Relaxed structures from a DFT study of P on Ti's site at the top of the slip by 1/3[-12-10] on (10-10) in Ti (P63/mmc)

They can include metastable forms and reference structures, such as a clean host or a free molecule. Learned potentials proposed many of the starting structures, and made any amorphous part.

A guest at one site (PTi143, net moment 0.7 μB), relaxed in r2SCAN with the slip held:
144
Lattice="5.8718 -9.2776 0 5.8718 9.2776 0 0.4404 0 23.0666" pbc="T T T"
Ti 5.872 -5.791 0.768
Ti 2.934 -1.163 0.768
Ti 5.87 -1.154 0.798
Ti 8.81 -1.154 0.791
Ti 2.934 3.482 0.768
Ti 5.87 3.473 0.798
Ti 8.81 3.474 0.791
Ti 5.872 8.11 0.768
Ti 7.341 -3.464 1.643
Ti 1.466 1.16 1.647
Ti 7.341 5.784 1.643
Ti 4.4 -3.476 1.664
Ti 4.391 1.16 1.662
Ti 7.346 1.16 1.672
Ti 10.291 1.16 1.662
Ti 4.4 5.795 1.664
Ti 4.416 -5.804 3.338
Ti 7.34 -5.774 3.272
Ti 1.468 -1.184 3.272
Ti 4.387 -1.151 3.347
Ti 10.288 -1.154 3.338
Ti 4.387 3.47 3.347
Ti 7.344 -1.149 3.354
Ti 7.344 3.468 3.354
Ti 2.936 -3.462 4.228
Ti 5.863 -3.489 4.212
Ti 8.808 -3.496 4.228
Ti 2.877 1.16 4.25
Ti 5.853 1.16 4.223
Ti 8.842 1.16 4.238
Ti 5.863 5.808 4.212
Ti 5.932 -8.118 4.251
Ti 5.923 -5.852 5.864
Ti 8.844 -1.152 5.872
Ti 2.876 -1.102 5.896
Ti 5.845 -1.15 5.859
Ti 2.876 3.422 5.896
Ti 5.845 3.469 5.859
Ti 8.844 3.471 5.872
Ti 5.923 8.171 5.864
P 1.472 1.16 6.701
Ti 4.409 -3.465 6.752
Ti 7.314 -3.49 6.756
Ti 4.334 1.16 6.82
Ti 7.331 1.16 6.778
Ti 4.409 5.784 6.752
Ti 7.314 5.809 6.756
Ti 10.391 1.16 6.864
Ti 7.307 -5.86 8.232
Ti 1.435 -1.098 8.232
Ti 7.344 -1.167 8.312
Ti 7.344 3.487 8.312
Ti 4.362 -5.743 8.396
Ti 4.474 -1.176 8.424
Ti 10.234 -1.215 8.396
Ti 4.474 3.495 8.424
Ti 2.87 1.16 9.179
Ti 8.759 -3.531 9.287
Ti 2.888 -3.428 9.287
Ti 8.815 1.16 9.333
Ti 5.904 -8.118 9.35
Ti 5.905 1.16 9.444
Ti 5.917 -3.499 9.451
Ti 5.917 5.818 9.451
Ti 7.755 -5.839 10.868
Ti 7.753 -1.177 10.939
Ti 1.884 -1.119 10.868
Ti 7.753 3.496 10.939
Ti 4.854 -5.81 11.058
Ti 4.887 -1.156 11.104
Ti 10.726 -1.148 11.058
Ti 4.887 3.476 11.104
Ti 6.311 -8.118 12.036
Ti 3.363 -3.465 11.977
Ti 9.235 -3.494 11.977
Ti 3.371 1.16 11.956
Ti 9.214 1.16 12.024
Ti 6.333 -3.496 12.09
Ti 6.338 1.16 12.1
Ti 6.333 5.815 12.09
Ti 6.327 -5.809 13.62
Ti 3.356 -1.152 13.587
Ti 6.334 -1.16 13.641
Ti 9.232 -1.169 13.593
Ti 3.356 3.471 13.587
Ti 6.334 3.48 13.641
Ti 9.232 3.489 13.593
Ti 6.327 8.128 13.62
Ti 4.841 -3.475 14.523
Ti 7.785 -3.485 14.549
Ti 1.915 1.16 14.529
Ti 4.836 1.16 14.522
Ti 10.706 1.16 14.519
Ti 4.841 5.794 14.523
Ti 7.785 5.804 14.549
Ti 7.788 1.16 14.57
Ti 4.838 -5.799 16.167
Ti 7.785 -5.804 16.182
Ti 1.913 -1.154 16.182
Ti 4.839 -1.158 16.173
Ti 7.787 -1.165 16.195
Ti 10.71 -1.159 16.167
Ti 4.839 3.477 16.173
Ti 7.787 3.484 16.195
Ti 6.308 -8.118 17.06
Ti 3.381 -3.477 17.075
Ti 6.308 -3.48 17.065
Ti 9.253 -3.481 17.075
Ti 3.379 1.16 17.073
Ti 6.31 1.16 17.067
Ti 9.251 1.16 17.082
Ti 6.308 5.8 17.065
Ti 6.31 -5.799 18.74
Ti 3.377 -1.159 18.746
Ti 6.31 -1.16 18.745
Ti 9.252 -1.161 18.749
Ti 3.377 3.478 18.746
Ti 6.31 3.479 18.745
Ti 9.252 3.48 18.749
Ti 6.31 8.119 18.74
Ti 4.845 -3.478 19.62
Ti 7.779 -3.475 19.615
Ti 1.907 1.16 19.615
Ti 4.846 1.16 19.62
Ti 7.78 1.16 19.623
Ti 10.716 1.16 19.621
Ti 4.845 5.797 19.62
Ti 7.779 5.794 19.615
Ti 4.846 -5.799 21.3
Ti 7.779 -5.794 21.295
Ti 1.907 -1.164 21.295
Ti 4.845 -1.157 21.302
Ti 7.78 -1.158 21.308
Ti 10.718 -1.159 21.3
Ti 4.845 3.477 21.302
Ti 7.78 3.477 21.308
Ti 6.315 -8.118 22.167
Ti 3.379 -3.485 22.166
Ti 6.309 -3.47 22.167
Ti 9.251 -3.473 22.166
Ti 3.373 1.16 22.163
Ti 6.311 1.16 22.18
Ti 9.251 1.16 22.177
Ti 6.309 5.79 22.167

A guest at one site (PTi143), relaxed in r2SCAN with the slip held:
144
Lattice="5.8718 -9.2776 0 5.8718 9.2776 0 0.4404 0 23.0666" pbc="T T T"
Ti 5.959 -5.799 0.744
Ti 5.785 3.479 0.744
Ti 2.935 -1.167 0.765
Ti 5.873 -1.16 0.799
Ti 8.807 -1.152 0.765
P 2.936 3.479 0.791
Ti 8.807 3.479 0.76
Ti 5.873 8.118 0.799
Ti 4.433 -3.489 1.631
Ti 7.408 -3.528 1.598
Ti 1.537 1.208 1.598
Ti 4.335 1.207 1.593
Ti 7.311 1.168 1.634
Ti 10.305 1.169 1.631
Ti 4.335 5.752 1.593
Ti 7.311 5.79 1.634
Ti 4.333 3.479 3.239
Ti 4.417 -5.799 3.296
Ti 7.409 -5.799 3.25
Ti 7.344 -1.176 3.302
Ti 10.271 -1.175 3.293
Ti 1.473 -1.143 3.302
Ti 4.4 -1.144 3.293
Ti 7.328 3.479 3.303
Ti 5.884 -8.107 4.165
Ti 2.94 -3.484 4.176
Ti 5.884 -3.49 4.165
Ti 5.85 1.167 4.16
Ti 8.812 1.165 4.176
Ti 5.85 5.792 4.16
Ti 8.813 -3.461 4.266
Ti 2.941 1.142 4.266
Ti 5.894 -5.799 5.816
Ti 5.868 -1.161 5.811
Ti 2.94 3.479 5.839
Ti 5.84 3.479 5.802
Ti 8.812 3.479 5.824
Ti 5.868 8.119 5.811
Ti 2.941 -1.178 5.851
Ti 8.812 -1.141 5.851
Ti 7.322 1.167 6.725
Ti 7.322 5.791 6.725
Ti 4.42 -3.491 6.76
Ti 7.333 -3.472 6.769
Ti 4.412 1.149 6.794
Ti 1.462 1.153 6.769
Ti 10.292 1.172 6.76
Ti 4.412 5.809 6.794
Ti 7.337 -5.799 8.306
Ti 1.454 -1.167 8.301
Ti 7.326 -1.153 8.301
Ti 7.319 3.479 8.283
Ti 4.416 -5.799 8.37
Ti 4.418 -1.175 8.366
Ti 10.29 -1.145 8.366
Ti 4.415 3.479 8.352
Ti 2.908 -3.485 9.306
Ti 8.8 -3.473 9.349
Ti 2.928 1.153 9.349
Ti 8.779 1.166 9.306
Ti 5.888 -8.113 9.44
Ti 5.888 -3.484 9.44
Ti 5.892 1.158 9.428
Ti 5.892 5.8 9.428
Ti 7.76 3.479 10.941
Ti 7.765 -5.799 10.965
Ti 1.89 -1.17 10.955
Ti 7.762 -1.149 10.955
Ti 4.85 3.479 11.043
Ti 4.873 -5.799 11.071
Ti 4.862 -1.161 11.058
Ti 10.734 -1.159 11.058
Ti 3.37 -3.484 12.005
Ti 9.234 -3.479 12.033
Ti 3.363 1.159 12.033
Ti 9.242 1.165 12.005
Ti 6.328 -8.121 12.09
Ti 6.328 -3.476 12.09
Ti 6.316 1.163 12.081
Ti 6.316 5.795 12.081
Ti 6.329 -5.799 13.648
Ti 3.366 -1.166 13.609
Ti 6.322 -1.159 13.641
Ti 9.238 -1.153 13.609
Ti 3.367 3.479 13.62
Ti 6.316 3.479 13.637
Ti 9.237 3.479 13.614
Ti 6.322 8.117 13.641
Ti 4.842 -3.482 14.547
Ti 10.714 1.162 14.547
Ti 7.785 -3.478 14.573
Ti 1.913 1.158 14.573
Ti 4.839 1.158 14.555
Ti 7.782 1.162 14.557
Ti 4.839 5.8 14.555
Ti 7.782 5.797 14.557
Ti 4.846 -5.799 16.199
Ti 7.784 -5.799 16.213
Ti 1.915 -1.165 16.202
Ti 4.838 -1.164 16.191
Ti 7.786 -1.154 16.202
Ti 10.71 -1.156 16.191
Ti 4.842 3.479 16.198
Ti 7.778 3.479 16.206
Ti 6.316 -8.121 17.087
Ti 3.378 -3.483 17.082
Ti 6.316 -3.476 17.087
Ti 9.25 -3.488 17.094
Ti 3.379 1.169 17.094
Ti 6.303 1.157 17.086
Ti 9.25 1.163 17.082
Ti 6.303 5.801 17.086
Ti 3.378 -1.151 18.748
Ti 9.25 -1.168 18.748
Ti 6.31 -5.799 18.77
Ti 6.311 -1.16 18.777
Ti 3.379 3.479 18.786
Ti 6.312 3.479 18.768
Ti 9.249 3.479 18.768
Ti 6.311 8.118 18.777
Ti 4.838 -3.47 19.616
Ti 7.789 -3.499 19.65
Ti 1.917 1.179 19.65
Ti 7.786 1.15 19.613
Ti 10.71 1.15 19.616
Ti 7.786 5.808 19.613
Ti 4.836 1.179 19.652
Ti 4.836 5.779 19.652
Ti 4.855 -5.799 21.306
Ti 7.806 -1.193 21.302
Ti 10.691 -1.194 21.305
Ti 1.934 -1.127 21.302
Ti 4.819 -1.125 21.305
Ti 7.769 3.479 21.303
Ti 7.793 -5.799 21.404
Ti 4.832 3.479 21.405
Ti 6.257 -8.15 22.136
Ti 3.376 -3.47 22.13
Ti 6.257 -3.447 22.136
Ti 6.37 1.128 22.137
Ti 9.248 1.151 22.13
Ti 6.37 5.83 22.137
Ti 9.246 -3.541 22.243
Ti 3.374 1.221 22.243

A guest at one site (PTi143, net moment 0.1 μB), relaxed in r2SCAN with the slip held:
144
Lattice="5.8718 -9.2776 0 5.8718 9.2776 0 0.4404 0 23.0666" pbc="T T T"
Ti 5.941 -5.799 0.709
Ti 2.866 3.479 0.707
Ti 5.873 -1.175 0.755
Ti 8.807 -1.175 0.755
Ti 2.935 -1.145 0.755
Ti 5.857 3.479 0.752
Ti 8.823 3.479 0.753
Ti 5.873 8.133 0.755
Ti 4.42 -3.489 1.609
Ti 4.388 1.169 1.608
Ti 7.34 1.166 1.615
Ti 10.292 1.169 1.609
Ti 4.388 5.789 1.608
Ti 7.34 5.792 1.615
Ti 7.34 -3.457 1.696
Ti 1.468 1.137 1.696
Ti 4.421 -5.799 3.293
Ti 7.34 -5.799 3.305
Ti 1.468 -1.174 3.318
Ti 4.404 -1.16 3.291
Ti 10.276 -1.159 3.291
Ti 7.34 -1.146 3.318
Ti 4.386 3.479 3.291
Ti 7.34 3.479 3.289
Ti 5.873 -8.123 4.213
Ti 2.939 -3.486 4.183
Ti 5.873 -3.474 4.213
Ti 8.807 -3.473 4.213
Ti 2.935 1.154 4.213
Ti 5.868 1.166 4.182
Ti 8.811 1.166 4.183
Ti 5.868 5.792 4.182
Ti 5.875 -5.799 5.838
Ti 2.941 -1.169 5.835
Ti 5.867 -1.151 5.835
Ti 8.813 -1.151 5.835
Ti 2.933 3.479 5.836
Ti 5.867 3.479 5.82
Ti 8.812 3.479 5.823
Ti 5.867 8.11 5.835
Ti 4.404 -3.482 6.773
Ti 7.34 -3.474 6.778
Ti 1.468 1.155 6.778
Ti 4.404 1.16 6.773
Ti 7.339 1.164 6.759
Ti 10.276 1.162 6.773
Ti 4.404 5.798 6.773
Ti 7.339 5.795 6.759
Ti 4.401 -5.799 8.343
Ti 7.341 -5.799 8.342
Ti 1.469 -1.165 8.341
Ti 4.405 -1.161 8.341
Ti 7.34 -1.154 8.341
Ti 10.277 -1.159 8.341
Ti 4.406 3.479 8.335
Ti 7.337 3.479 8.333
Ti 5.872 -8.117 9.391
Ti 2.933 -3.481 9.384
Ti 5.872 -3.48 9.391
Ti 8.81 -3.48 9.393
Ti 2.938 1.16 9.393
Ti 5.873 1.161 9.387
Ti 8.804 1.161 9.384
Ti 5.873 5.798 9.387
Ti 4.848 -5.799 11.018
Ti 7.781 -5.799 11.019
Ti 1.908 -1.164 11.012
Ti 4.844 -1.159 11.013
Ti 7.78 -1.156 11.012
Ti 10.715 -1.16 11.013
Ti 4.841 3.479 11.009
Ti 7.781 3.479 11.013
Ti 6.313 -8.117 12.063
Ti 3.379 -3.48 12.055
Ti 6.313 -3.48 12.063
Ti 9.248 -3.48 12.064
Ti 3.376 1.161 12.064
Ti 6.309 1.161 12.056
Ti 9.251 1.161 12.055
Ti 6.309 5.797 12.056
Ti 6.312 -5.799 13.636
Ti 3.375 -1.162 13.628
Ti 6.313 -1.158 13.628
Ti 9.247 -1.157 13.628
Ti 3.378 3.479 13.635
Ti 6.307 3.479 13.635
Ti 9.253 3.479 13.636
Ti 6.313 8.116 13.628
Ti 4.851 -3.477 14.565
Ti 7.781 -3.488 14.563
Ti 1.909 1.169 14.563
Ti 4.838 1.157 14.565
Ti 7.78 1.161 14.551
Ti 10.722 1.158 14.565
Ti 4.838 5.801 14.565
Ti 7.78 5.797 14.551
Ti 4.843 -5.799 16.209
Ti 7.78 -5.799 16.223
Ti 1.908 -1.151 16.184
Ti 4.844 -1.16 16.217
Ti 7.78 -1.169 16.184
Ti 10.716 -1.16 16.217
Ti 4.845 3.479 16.209
Ti 7.78 3.479 16.203
Ti 6.321 -8.1 17.107
Ti 3.37 -3.47 17.073
Ti 6.321 -3.497 17.107
Ti 9.238 -3.497 17.108
Ti 3.367 1.178 17.108
Ti 6.32 1.151 17.073
Ti 9.241 1.151 17.073
Ti 6.32 5.807 17.073
Ti 6.322 -5.799 18.848
Ti 6.338 -1.193 18.752
Ti 9.222 -1.192 18.752
Ti 3.35 -1.127 18.752
Ti 3.367 3.479 18.848
Ti 6.303 3.479 18.752
Ti 9.256 3.479 18.752
Ti 6.338 8.151 18.752
Ti 4.789 -3.446 19.593
Ti 4.9 1.126 19.593
Ti 7.78 1.149 19.591
Ti 10.661 1.127 19.593
Ti 4.9 5.832 19.593
Ti 7.78 5.809 19.591
Ti 7.78 -3.544 19.699
Ti 1.909 1.224 19.699
Ti 4.928 -5.799 21.263
P 7.78 -5.799 21.307
Ti 1.908 -1.161 21.291
Ti 4.845 -1.16 21.323
Ti 7.78 -1.158 21.291
Ti 10.716 -1.16 21.323
Ti 4.76 3.479 21.262
Ti 7.78 3.479 21.283
Ti 6.379 -8.067 22.114
Ti 3.403 -3.487 22.147
Ti 6.379 -3.53 22.114
Ti 9.182 -3.53 22.114
Ti 3.31 1.21 22.114
Ti 6.285 1.167 22.147
Ti 9.275 1.167 22.147
Ti 6.285 5.791 22.147

A guest at one site (PTi143, net moment 1.7 μB), relaxed in r2SCAN with the slip held:
144
Lattice="5.8718 -9.2776 0 5.8718 9.2776 0 0.4404 0 23.0666" pbc="T T T"
Ti 5.873 -5.795 0.767
Ti 2.935 -1.159 0.77
Ti 5.874 -1.156 0.779
Ti 8.806 -1.16 0.781
Ti 2.935 3.478 0.77
Ti 5.874 3.476 0.779
Ti 8.806 3.48 0.781
Ti 5.873 8.114 0.767
Ti 4.406 -3.475 1.645
Ti 7.338 -3.469 1.648
Ti 1.464 1.16 1.645
Ti 4.405 1.16 1.645
Ti 10.276 1.16 1.639
Ti 4.406 5.795 1.645
Ti 7.338 5.788 1.648
Ti 7.342 1.16 1.666
Ti 4.409 -5.806 3.305
Ti 7.342 -5.785 3.308
Ti 1.47 -1.173 3.308
Ti 4.4 -1.16 3.316
Ti 7.336 -1.157 3.348
Ti 10.281 -1.153 3.305
Ti 4.4 3.48 3.316
Ti 7.336 3.476 3.348
Ti 5.876 -8.118 4.204
Ti 2.95 -3.496 4.201
Ti 5.856 -3.455 4.221
Ti 8.822 -3.462 4.201
Ti 2.936 1.16 4.193
Ti 5.864 1.16 4.228
Ti 8.814 1.16 4.229
Ti 5.856 5.775 4.221
Ti 5.869 -5.777 5.827
Ti 2.922 -1.183 5.791
Ti 2.922 3.503 5.791
Ti 5.869 8.096 5.827
Ti 8.838 -1.16 5.869
Ti 5.859 -1.132 5.908
Ti 5.859 3.452 5.908
Ti 8.838 3.479 5.869
Ti 7.339 -3.452 6.746
Ti 7.339 5.771 6.746
Ti 4.407 -3.39 6.847
Ti 1.474 1.16 6.754
Ti 4.346 1.16 6.799
Ti 7.351 1.16 6.805
Ti 10.31 1.16 6.792
Ti 4.407 5.71 6.847
Ti 7.355 -5.775 8.245
Ti 1.483 -1.184 8.245
Ti 4.464 -5.782 8.319
Ti 10.336 -1.176 8.319
Ti 7.363 -1.139 8.36
Ti 7.363 3.459 8.36
Ti 4.305 -0.998 8.556
Ti 4.305 3.317 8.556
P 2.637 1.16 9.071
Ti 8.818 -3.527 9.341
Ti 2.946 -3.431 9.341
Ti 5.893 -3.424 9.39
Ti 5.893 5.744 9.39
Ti 5.915 -8.118 9.466
Ti 5.969 1.16 9.495
Ti 8.902 1.16 9.456
Ti 7.721 -5.886 10.875
Ti 1.849 -1.072 10.875
Ti 4.783 -5.815 10.963
Ti 7.763 -1.184 11.006
Ti 10.655 -1.144 10.963
Ti 7.763 3.503 11.006
Ti 4.98 -1.251 11.168
Ti 4.98 3.57 11.168
Ti 3.428 1.16 11.497
Ti 9.233 -3.512 12.046
Ti 3.361 -3.446 12.046
Ti 6.23 -8.118 12.133
Ti 6.357 -3.542 12.062
Ti 6.311 1.16 12.107
Ti 9.221 1.16 12.109
Ti 6.357 5.862 12.062
Ti 3.328 -1.054 13.506
Ti 3.328 3.374 13.506
Ti 6.29 -5.776 13.628
Ti 9.262 -1.188 13.609
Ti 9.262 3.508 13.609
Ti 6.29 8.095 13.628
Ti 6.37 -1.183 13.654
Ti 6.37 3.503 13.654
Ti 4.822 -3.422 14.513
Ti 1.873 1.16 14.483
Ti 4.857 1.16 14.472
Ti 4.822 5.741 14.513
Ti 7.815 -3.502 14.564
Ti 7.789 1.16 14.576
Ti 10.703 1.16 14.585
Ti 7.815 5.821 14.564
Ti 4.836 -5.779 16.174
Ti 7.79 -5.818 16.163
Ti 7.793 -1.163 16.201
Ti 10.708 -1.179 16.174
Ti 1.918 -1.141 16.163
Ti 4.831 -1.147 16.164
Ti 4.831 3.467 16.164
Ti 7.793 3.482 16.201
Ti 6.315 -3.478 17.047
Ti 3.377 1.16 17.038
Ti 6.315 5.797 17.047
Ti 6.307 -8.118 17.07
Ti 3.377 -3.474 17.088
Ti 9.249 -3.484 17.088
Ti 6.301 1.16 17.063
Ti 9.256 1.16 17.094
Ti 6.31 -5.792 18.735
Ti 6.31 -1.163 18.736
Ti 3.375 -1.146 18.735
Ti 3.375 3.465 18.735
Ti 6.31 3.482 18.736
Ti 6.31 8.112 18.735
Ti 9.254 -1.163 18.755
Ti 9.254 3.483 18.755
Ti 4.844 -3.474 19.613
Ti 7.782 -3.479 19.612
Ti 1.903 1.16 19.606
Ti 4.849 1.16 19.611
Ti 7.775 1.16 19.61
Ti 10.72 1.16 19.622
Ti 4.844 5.794 19.613
Ti 7.782 5.799 19.612
Ti 4.848 -5.796 21.297
Ti 7.781 -5.799 21.289
Ti 1.909 -1.16 21.289
Ti 4.843 -1.158 21.294
Ti 7.777 -1.159 21.295
Ti 10.719 -1.162 21.297
Ti 4.843 3.477 21.294
Ti 7.777 3.478 21.295
Ti 6.315 -8.118 22.16
Ti 3.376 -3.483 22.16
Ti 6.313 -3.475 22.158
Ti 9.247 -3.476 22.16
Ti 3.375 1.16 22.153
Ti 6.313 1.16 22.164
Ti 9.245 1.16 22.162
Ti 6.313 5.794 22.158

A guest at one site (PTi143, net moment 0.9 μB), relaxed in r2SCAN with the slip held:
144
Lattice="5.8718 -9.2776 0 5.8718 9.2776 0 0.4404 0 23.0666" pbc="T T T"
Ti 5.872 -5.799 0.803
Ti 2.935 -1.162 0.785
Ti 5.871 -1.158 0.789
Ti 8.806 -1.158 0.785
Ti 2.937 3.479 0.796
Ti 5.869 3.479 0.8
Ti 8.814 3.479 0.798
Ti 5.871 8.116 0.789
Ti 4.407 -3.479 1.667
Ti 7.341 -3.488 1.662
Ti 1.469 1.168 1.662
Ti 4.397 1.158 1.663
Ti 7.343 1.161 1.654
Ti 10.279 1.16 1.667
Ti 4.397 5.8 1.663
Ti 7.343 5.797 1.654
Ti 1.469 -1.151 3.322
Ti 4.398 -1.162 3.344
Ti 7.34 -1.168 3.322
Ti 10.27 -1.158 3.344
Ti 4.404 3.479 3.347
Ti 7.346 3.479 3.346
Ti 4.404 -5.799 3.358
Ti 7.342 -5.799 3.363
Ti 5.878 -8.103 4.241
Ti 2.927 -3.472 4.221
Ti 5.878 -3.493 4.241
Ti 8.806 -3.496 4.244
Ti 2.934 1.176 4.244
Ti 5.876 1.154 4.201
Ti 8.799 1.153 4.221
Ti 5.876 5.804 4.201
Ti 5.886 -1.178 5.843
Ti 5.886 8.137 5.843
Ti 5.897 -5.798 5.949
Ti 8.778 -1.202 5.867
Ti 2.906 -1.117 5.867
Ti 5.873 3.479 5.863
Ti 8.818 3.479 5.896
Ti 2.93 3.479 5.968
Ti 4.371 -3.446 6.748
Ti 10.243 1.127 6.748
Ti 7.305 -3.523 6.838
Ti 4.469 1.14 6.763
Ti 7.342 1.15 6.754
Ti 1.434 1.204 6.838
Ti 4.469 5.818 6.763
Ti 7.342 5.808 6.754
P 7.415 -5.798 8.284
Ti 7.307 -1.18 8.309
Ti 1.435 -1.139 8.308
Ti 7.308 3.479 8.332
Ti 4.546 -5.799 8.369
Ti 4.398 -1.18 8.387
Ti 10.27 -1.139 8.387
Ti 4.296 3.479 8.37
Ti 8.78 -3.475 9.268
Ti 2.909 1.156 9.268
Ti 5.908 -8.05 9.403
Ti 2.947 -3.526 9.351
Ti 5.908 -3.547 9.403
Ti 5.851 1.185 9.415
Ti 8.819 1.207 9.351
Ti 5.851 5.774 9.415
Ti 7.705 -5.799 10.855
Ti 7.778 -1.176 10.95
Ti 1.906 -1.143 10.949
Ti 4.876 -1.166 11.039
Ti 10.747 -1.154 11.039
Ti 7.796 3.479 10.997
Ti 4.79 -5.799 11.095
Ti 4.898 3.479 11.063
Ti 9.231 -3.513 11.947
Ti 3.359 1.193 11.947
Ti 6.326 -8.095 12.045
Ti 3.362 -3.459 12.03
Ti 6.326 -3.502 12.045
Ti 9.233 1.139 12.03
Ti 6.331 1.156 12.065
Ti 6.331 5.802 12.065
Ti 6.332 -5.799 13.629
Ti 6.325 -1.167 13.614
Ti 9.243 -1.183 13.588
Ti 3.371 -1.137 13.588
Ti 3.351 3.479 13.585
Ti 6.324 3.479 13.646
Ti 9.227 3.479 13.625
Ti 6.325 8.124 13.614
Ti 4.839 -3.482 14.528
Ti 7.787 -3.479 14.538
Ti 1.915 1.16 14.538
Ti 4.84 1.164 14.519
Ti 10.711 1.162 14.528
Ti 4.84 5.794 14.519
Ti 7.783 1.151 14.555
Ti 7.783 5.807 14.555
Ti 4.842 -5.799 16.186
Ti 7.786 -5.799 16.182
Ti 1.913 -1.156 16.185
Ti 4.841 -1.157 16.166
Ti 7.784 -1.164 16.185
Ti 10.713 -1.163 16.166
Ti 4.835 3.479 16.177
Ti 7.783 3.479 16.197
Ti 6.312 -8.119 17.066
Ti 3.379 -3.478 17.078
Ti 6.312 -3.478 17.066
Ti 9.25 -3.477 17.074
Ti 3.378 1.158 17.074
Ti 6.307 1.161 17.068
Ti 9.251 1.159 17.078
Ti 6.307 5.798 17.068
Ti 6.313 -5.799 18.747
Ti 3.379 -1.158 18.748
Ti 6.31 -1.16 18.743
Ti 9.251 -1.162 18.748
Ti 3.377 3.479 18.749
Ti 6.31 8.118 18.743
Ti 6.309 3.479 18.751
Ti 9.248 3.479 18.755
Ti 4.845 -3.48 19.623
Ti 7.779 -3.479 19.622
Ti 1.907 1.161 19.622
Ti 4.844 1.161 19.624
Ti 7.779 1.159 19.62
Ti 10.717 1.161 19.623
Ti 4.844 5.798 19.624
Ti 7.779 5.799 19.62
Ti 4.847 -5.799 21.31
Ti 7.78 -5.799 21.312
Ti 1.907 -1.161 21.304
Ti 4.845 -1.16 21.304
Ti 7.779 -1.159 21.304
Ti 10.717 -1.16 21.304
Ti 4.842 3.479 21.311
Ti 7.779 3.479 21.311
Ti 6.312 -8.117 22.177
Ti 3.379 -3.481 22.171
Ti 6.312 -3.48 22.177
Ti 9.247 -3.479 22.174
Ti 3.375 1.16 22.174
Ti 6.31 1.161 22.173
Ti 9.25 1.162 22.171
Ti 6.31 5.798 22.173
